Relaxed structures from a DFT study of interstitial H in a stack of orthorhombic Hf0.5Zr0.5O2 between TiN(111) electrodes with 5.6 more O per nm²

They can include metastable forms and reference structures, such as a clean host or a free molecule. Learned potentials proposed many of the starting structures, and made any amorphous part.

A periodic cell (HHf36N60O162Ti80Zr36), relaxed in HSE06:
375
Lattice="15.1531 0 0 0 10.5307 0 -0.4786 1.3889 25.1728" pbc="T T T"
Ti 1.801 2.535 0.05
Ti 10.687 2.475 0.042
Ti 4.67 2.638 0.023
Ti 6.212 5.149 0.03
Ti 12.305 5.261 0.047
Ti 10.76 7.789 0.034
Ti 4.646 7.91 0.017
Ti 3.203 10.297 0.047
Ti 6.24 10.42 0.029
Ti 0.12 10.514 0.003
Ti 7.727 2.417 0.077
Ti 3.232 5.051 0.074
Ti 9.209 5.076 0.061
Ti 7.754 7.722 0.051
Ti 1.765 7.814 0.058
Ti 9.212 10.336 0.068
N 12.299 3.446 1.023
N 1.683 0.757 1.117
N 4.702 0.773 1.113
N 10.741 0.752 1.137
N 13.765 0.82 1.097
N 0.213 3.427 1.081
N 6.207 3.421 1.132
N 1.67 6.027 1.118
N 7.75 6.023 1.141
N 10.776 6.013 1.095
N 4.716 6.054 1.126
N 0.158 8.691 1.068
N 6.207 8.684 1.126
N 12.316 8.701 1.078
N 7.756 0.745 1.162
N 9.156 3.34 1.173
N 3.225 3.393 1.214
N 13.783 6.076 1.165
N 9.196 8.614 1.156
N 3.204 8.654 1.21
Ti 10.721 4.248 2.214
Ti 13.838 4.353 2.236
Ti 10.737 9.524 2.226
Ti 13.823 9.642 2.25
Ti 0.086 1.646 2.257
Ti 9.255 1.619 2.32
Ti 12.342 1.622 2.317
Ti 3.163 1.692 2.293
Ti 6.259 1.661 2.266
Ti 1.746 4.268 2.306
Ti 7.666 4.313 2.32
Ti 0.097 6.93 2.286
Ti 6.266 6.938 2.269
Ti 9.276 6.894 2.298
Ti 3.19 6.97 2.306
Ti 1.752 9.539 2.308
Ti 7.673 9.58 2.324
Ti 4.666 4.212 2.379
Ti 12.317 6.888 2.361
Ti 4.653 9.483 2.359
N 1.665 2.541 3.527
N 10.765 2.514 3.541
N 13.786 2.561 3.524
N 0.157 5.177 3.52
N 12.283 5.177 3.524
N 1.657 7.805 3.524
N 10.772 7.776 3.544
N 13.788 7.821 3.528
N 0.155 10.442 3.521
N 12.286 10.451 3.522
N 4.706 2.521 3.564
N 7.728 2.514 3.592
N 6.205 5.138 3.563
N 9.231 5.14 3.562
N 3.194 5.173 3.564
N 4.709 7.792 3.565
N 7.731 7.779 3.584
N 3.19 10.435 3.559
N 6.204 10.401 3.562
N 9.23 10.404 3.567
Ti 1.625 0.824 4.749
Ti 4.744 0.81 4.731
Ti 12.237 3.475 4.711
Ti 4.749 6.072 4.729
Ti 12.247 8.739 4.716
Ti 10.732 0.754 4.791
Ti 13.852 0.795 4.827
Ti 0.117 3.358 4.769
Ti 9.284 3.444 4.768
Ti 10.725 6.012 4.794
Ti 1.63 6.084 4.755
Ti 13.855 6.054 4.833
Ti 0.117 8.629 4.777
Ti 9.289 8.705 4.764
Ti 7.66 0.756 4.859
Ti 6.25 3.304 4.858
Ti 3.176 3.396 4.892
Ti 7.661 6.027 4.852
Ti 6.246 8.569 4.852
Ti 3.167 8.661 4.886
N 10.759 4.29 5.847
N 10.764 9.559 5.839
N 3.184 1.653 5.903
N 3.188 6.92 5.905
N 6.159 1.609 5.991
N 9.248 1.622 5.996
N 0.199 1.69 5.952
N 12.278 1.686 5.971
N 7.738 4.244 6.043
N 1.633 4.324 5.963
N 4.706 4.263 6.005
N 13.767 4.306 5.975
N 6.161 6.873 5.987
N 9.251 6.887 5.994
N 12.278 6.947 5.976
N 0.201 6.956 5.952
N 4.705 9.528 6.004
N 7.74 9.509 6.038
N 1.634 9.594 5.964
N 13.77 9.577 5.972
Ti 1.719 2.54 7.039
Ti 13.829 2.558 7.019
Ti 10.772 2.66 7.039
Ti 12.135 5.139 7.022
Ti 0.168 5.253 7.017
Ti 3.164 5.282 7.047
Ti 1.718 7.807 7.042
Ti 13.831 7.823 7.018
Ti 10.778 7.938 7.044
Ti 12.137 10.402 7.016
Ti 0.17 10.518 7.015
Ti 3.17 10.546 7.046
Ti 4.669 2.443 7.107
Ti 7.69 2.415 7.078
Ti 9.349 5.081 7.081
Ti 6.161 5.169 7.072
Ti 4.673 7.71 7.102
Ti 7.695 7.684 7.07
Ti 9.358 10.342 7.08
Ti 6.171 10.431 7.07
O 3.169 8.751 8.236
O 1.648 0.831 8.336
O 10.759 0.859 8.253
O 3.175 3.484 8.252
O 12.306 3.494 8.308
O 1.644 6.097 8.332
O 10.751 6.142 8.264
O 12.318 8.771 8.285
O 4.563 0.628 8.535
O 7.537 0.582 8.491
O 14.013 0.769 8.516
O 6.373 3.193 8.519
O 9.372 3.28 8.498
O -0.057 3.398 8.522
O 7.52 5.838 8.495
O 4.557 5.891 8.523
O 14.008 6.029 8.516
O 6.403 8.475 8.518
O 9.375 8.539 8.482
O -0.067 8.664 8.527
Hf 0.474 1.751 9.788
Hf 13.471 4.393 9.785
Hf 0.465 7.013 9.785
Hf 8.012 9.431 9.841
Hf 13.479 9.65 9.782
Hf 5.874 1.543 9.895
Hf 8.03 4.172 9.868
Hf 5.868 6.798 9.885
Hf 10.624 1.918 10.017
Hf 3.301 4.546 10.025
Hf 10.583 7.164 10.044
Hf 3.3 9.821 10.014
O 12.079 5.768 10.623
O 1.822 8.423 10.623
O 12.098 11.058 10.629
O 1.843 3.157 10.655
O 9.243 5.727 10.727
O 4.619 8.4 10.716
O 4.612 3.116 10.8
O 12.021 8.506 10.817
O 9.309 11.047 10.756
O 1.917 0.622 10.87
O 7.254 2.546 10.917
O 12.027 3.237 10.855
O 6.643 5.151 10.903
O 1.902 5.866 10.86
O 7.234 7.798 10.929
O 6.7 10.455 10.918
O 14.51 3.143 11.123
O 14.568 5.775 11.14
O 14.498 8.394 11.136
O 14.586 11.031 11.127
O 9.498 3.284 11.241
O 4.425 5.916 11.234
O 9.445 8.616 11.174
O 4.444 0.652 11.268
Zr 3.071 2.096 12.103
Zr 10.853 4.689 12.094
Zr 3.085 7.388 12.052
Zr 10.85 10.007 12.059
Zr 13.042 1.9 12.159
Zr 0.908 4.547 12.186
Zr 13.034 7.199 12.179
Zr 0.947 9.806 12.193
O 10.667 6.801 12.257
Zr 8.451 1.689 12.414
Zr 5.435 4.354 12.441
Zr 8.447 7.025 12.448
Zr 5.454 9.618 12.437
O 1.646 3.047 13.437
O 6.856 3.143 13.442
O 11.83 3.199 13.399
O 12.384 5.637 13.387
O 2.108 5.83 13.423
O 7.03 5.802 13.428
O 4.499 7.962 13.432
O 6.955 8.432 13.416
O 11.914 8.531 13.41
O 7.009 11.049 13.444
O 12.281 10.977 13.421
O 2.108 11.09 13.432
O 1.705 8.311 13.456
O 9.59 10.556 13.644
O 4.306 2.669 13.701
O 9.617 5.226 13.731
O 14.189 2.436 13.88
O -0.199 5.065 13.92
O 14.21 7.703 13.883
O -0.236 10.34 13.888
O 9.211 2.592 14.06
O 4.678 5.25 14.124
O 9.224 7.888 14.125
O 4.681 10.467 14.149
Hf 10.899 1.607 14.622
Hf 10.923 6.866 14.583
Hf 0.728 1.539 14.704
Hf 5.803 1.633 14.744
Hf 2.997 4.235 14.673
Hf 13.257 4.184 14.68
Hf 8.073 4.262 14.719
Hf 0.739 6.831 14.716
Hf 8.089 9.549 14.73
Hf 13.246 9.489 14.704
Hf 5.767 6.901 14.761
Hf 3.036 9.396 14.782
H 3.356 7.426 15.204
O 11.855 2.956 15.909
O 12.158 5.591 15.863
O 11.826 8.224 15.898
O 12.154 10.864 15.922
O 1.742 2.95 15.961
O 6.778 3.017 15.999
O 2.04 5.582 15.981
O 7.127 5.651 15.965
O 6.754 8.308 15.982
O 2.076 10.86 15.977
O 7.123 10.932 15.987
O 1.525 8.323 16.064
O 14.829 1.036 16.447
O 9.79 1.071 16.369
O 4.099 3.727 16.425
O 14.817 6.302 16.443
O 9.804 6.351 16.354
O 4.781 1.158 16.537
O 9.142 3.738 16.463
O 14.22 3.679 16.466
O 9.122 9.028 16.502
O 14.15 8.997 16.506
O 4.862 6.396 16.624
O 4.058 9.081 16.578
Zr 13.188 1.939 17.225
Zr 8.183 1.977 17.247
Zr 10.81 4.609 17.177
Zr 8.188 7.227 17.239
Zr 13.191 7.23 17.197
Zr 3.094 7.263 17.178
Zr 10.799 9.86 17.229
Zr 3.099 1.974 17.287
Zr 0.7 4.582 17.282
Zr 5.74 4.606 17.289
Zr 0.694 9.859 17.302
Zr 5.767 9.902 17.296
O 12.174 5.87 18.428
O 11.818 3.233 18.463
O 2.079 5.895 18.544
O 7.138 5.907 18.529
O 11.819 8.493 18.471
O 12.168 11.137 18.521
O 7.132 11.174 18.535
O 1.739 3.269 18.568
O 6.805 3.277 18.584
O 1.747 8.537 18.606
O 6.783 8.543 18.57
O 2.06 11.172 18.573
O 14.235 2.552 18.947
O 9.779 5.204 18.898
O 14.229 7.849 18.946
O 4.12 2.599 19.037
O 9.184 2.563 18.983
O -0.323 5.213 18.987
O 4.737 5.185 19.048
O 9.177 7.831 18.974
O 4.126 7.853 19.034
O 4.736 10.495 19.038
O 9.785 10.463 18.974
O -0.323 10.472 19.061
Hf 13.14 4.288 19.71
Hf 10.864 6.912 19.738
Hf 0.698 1.682 19.818
Hf 5.799 1.694 19.788
Hf 10.834 1.676 19.774
Hf 3.066 4.321 19.841
Hf 8.19 4.318 19.809
Hf 0.705 6.944 19.767
Hf 5.781 6.938 19.761
Hf 13.153 9.527 19.761
Hf 3.121 9.551 19.829
Hf 8.153 9.552 19.805
O 12.133 5.609 20.945
O 11.839 2.993 21.042
O 11.808 8.271 21.031
O 7.086 5.606 21.085
O 7.096 10.885 21.089
O 12.187 10.948 21.134
O 1.711 3.004 21.158
O 6.769 3.011 21.192
O 2.044 5.666 21.173
O 1.676 8.282 21.207
O 6.785 8.251 21.183
O 2.108 10.9 21.174
O 9.685 6.269 21.338
O 14.201 3.665 21.368
O 4.724 6.327 21.443
O -0.38 6.384 21.418
O 14.149 9.001 21.446
O 9.729 11.547 21.422
O 9.223 3.643 21.466
O 9.197 8.911 21.483
O -0.306 11.581 21.542
O 4.746 11.609 21.463
O 4.114 3.683 21.562
O 4.119 8.913 21.571
Zr 8.187 1.945 22.248
Zr 10.809 9.842 22.226
Zr 3.137 1.977 22.257
Zr 13.266 2.075 22.331
Zr 10.831 4.702 22.318
Zr 8.175 7.146 22.268
Zr 3.133 7.163 22.304
Zr 0.587 9.835 22.268
Zr 5.686 4.715 22.401
Zr 0.405 4.765 22.389
Zr 5.676 9.965 22.411
Zr 13.246 7.303 22.533
O 11.707 6.297 23.341
O 14.067 5.551 23.648
O 11.861 3.192 23.731
O 7.022 5.889 23.729
O 11.903 8.85 23.662
O -0.27 8.41 23.837
O 7.156 11.039 23.773
O -0.312 3.048 23.859
O 5.758 3.256 23.93
O 9.615 5.255 23.874
O 1.474 5.677 23.925
O 4.234 5.702 23.868
O 5.745 8.534 23.944
O 1.243 10.886 23.941
O 4.229 10.94 23.872
O 13.33 11.209 23.887
O 8.666 2.807 24.017
O 2.749 2.945 24.007
O 8.729 8.144 23.988
O 2.737 8.246 24.002
O 10.223 10.865 23.993
Ti 13.379 3.897 25.137
Ti 13.286 9.116 25.128
Ti 11.804 1.393 25.168
Ti -0.358 6.633 25.151
